Relaxed crystal structures

Cu6TaNbTe8 (P-4m2), relaxed in HSEsol:
{"group": "P-4m2", "cell": {"a": 8.376, "c": 5.923}, "sites": [["Cu", "1a", 0, 0, 0], ["Cu", "1b", 0.5, 0.5, 0], ["Cu", "4i", 0.2501, 0.2501, 0.5], ["Ta", "1c", 0.5, 0.5, 0.5], ["Nb", "1d", 0, 0, 0.5], ["Te", "4j", 0.2554, 0, 0.2446], ["Te", "4k", 0.2442, 0.5, 0.2442]]}

Cu2ZnHfTe4 (P-42m), relaxed in HSEsol:
{"group": "P-42m", "cell": {"a": 5.976, "c": 6.134}, "sites": [["Hf", "1a", 0, 0, 0], ["Zn", "1c", 0, 0, 0.5], ["Cu", "2e", 0.5, 0, 0], ["Te", "4n", 0.2626, 0.2626, 0.2537]]}

Cu2CdHfTe4 (P-42m), relaxed in HSEsol:
{"group": "P-42m", "cell": {"a": 6.019, "c": 6.46}, "sites": [["Hf", "1a", 0, 0, 0], ["Cd", "1c", 0, 0, 0.5], ["Cu", "2e", 0.5, 0, 0], ["Te", "4n", 0.2657, 0.2657, 0.235]]}

Cu2CdHfTe4 (Pma2), relaxed in HSEsol:
{"group": "Pma2", "cell": {"a": 8.755, "b": 8.876, "c": 6.019}, "sites": [["Hf", "2c", 0.25, 0.2691, 0], ["Cd", "2a", 0, 0, 0.9745], ["Cu", "2b", 0, 0.5, 0.0133], ["Cu", "2c", 0.25, 0.2735, 0.4994], ["Te", "2c", 0.25, 0.0195, 0.2743], ["Te", "2c", 0.25, 0.5163, 0.2554], ["Te", "4d", 0.9983, 0.2715, 0.733]]}

Cu2HgHfTe4 (P-42m), relaxed in HSEsol:
{"group": "P-42m", "cell": {"a": 6.032, "c": 6.355}, "sites": [["Hf", "1a", 0, 0, 0], ["Hg", "1c", 0, 0, 0.5], ["Cu", "2e", 0.5, 0, 0], ["Te", "4n", 0.2676, 0.2676, 0.2356]]}

Cu2CdZrTe4 (P-42m), relaxed in HSEsol:
{"group": "P-42m", "cell": {"a": 6.033, "c": 6.449}, "sites": [["Zr", "1a", 0, 0, 0], ["Cd", "1c", 0, 0, 0.5], ["Cu", "2e", 0.5, 0, 0], ["Te", "4n", 0.2665, 0.2665, 0.2353]]}

LiCuZnTe2 (P-4m2), relaxed in HSEsol:
{"group": "P-4m2", "cell": {"a": 4.267, "c": 6.291}, "sites": [["Zn", "1a", 0, 0, 0], ["Cu", "1c", 0.5, 0.5, 0.5], ["Li", "1d", 0, 0, 0.5], ["Te", "2g", 0, 0.5, 0.2479]]}

Cu2CdHfTe4 (P-42m), relaxed in HSEsol:
{"group": "P-42m", "cell": {"a": 6.114, "c": 6.505}, "sites": [["Hf", "1a", 0, 0, 0], ["Cd", "1b", 0.5, 0.5, 0.5], ["Cu", "2e", 0.5, 0, 0], ["Te", "4n", 0.2521, 0.2521, 0.2332]]}

Cu2CdHfTe4 (I-42m), relaxed in HSEsol:
{"group": "I-42m", "cell": {"a": 6.185, "c": 12.312}, "sites": [["Cd", "2a", 0, 0, 0], ["Hf", "2b", 0, 0, 0.5], ["Cu", "4d", 0, 0.5, 0.25], ["Te", "8i", 0.2557, 0.2557, 0.1375]]}

Cu2HgHfTe4 (Pma2), relaxed in HSEsol:
{"group": "Pma2", "cell": {"a": 8.727, "b": 8.786, "c": 6.025}, "sites": [["Hf", "2c", 0.25, 0.2641, 0], ["Hg", "2a", 0, 0, 0.9756], ["Cu", "2b", 0, 0.5, 0.0128], ["Cu", "2c", 0.25, 0.2711, 0.4997], ["Te", "2c", 0.25, 0.0142, 0.2796], ["Te", "2c", 0.25, 0.515, 0.255], ["Te", "4d", 0.9974, 0.272, 0.7311]]}

Cu2HgHfTe4 (P31), relaxed in HSEsol:
{"group": "P3_1", "cell": {"a": 8.684, "c": 10.6}, "sites": [["Hf", "3a", 0.6501, 0.6499, 0], ["Hg", "3a", 0.9937, 0.8111, 0.1746], ["Cu", "3a", 0.5088, 0.8324, 0.1738], ["Cu", "3a", 0.5115, 0.3204, 0.1565], ["Te", "3a", 0.9932, 0.8152, 0.9054], ["Te", "3a", 0.4835, 0.3157, 0.9099], ["Te", "3a", 0.6419, 0.6394, 0.2579], ["Te", "3a", 0.4665, 0.8159, 0.9294]]}

Cu2CdHfTe4 (P-42m), relaxed in r2SCAN:
{"group": "P-42m", "cell": {"a": 6.067, "c": 6.552}, "sites": [["Hf", "1a", 0, 0, 0], ["Cd", "1c", 0, 0, 0.5], ["Cu", "2e", 0.5, 0, 0], ["Te", "4n", 0.2657, 0.2657, 0.2329]]}
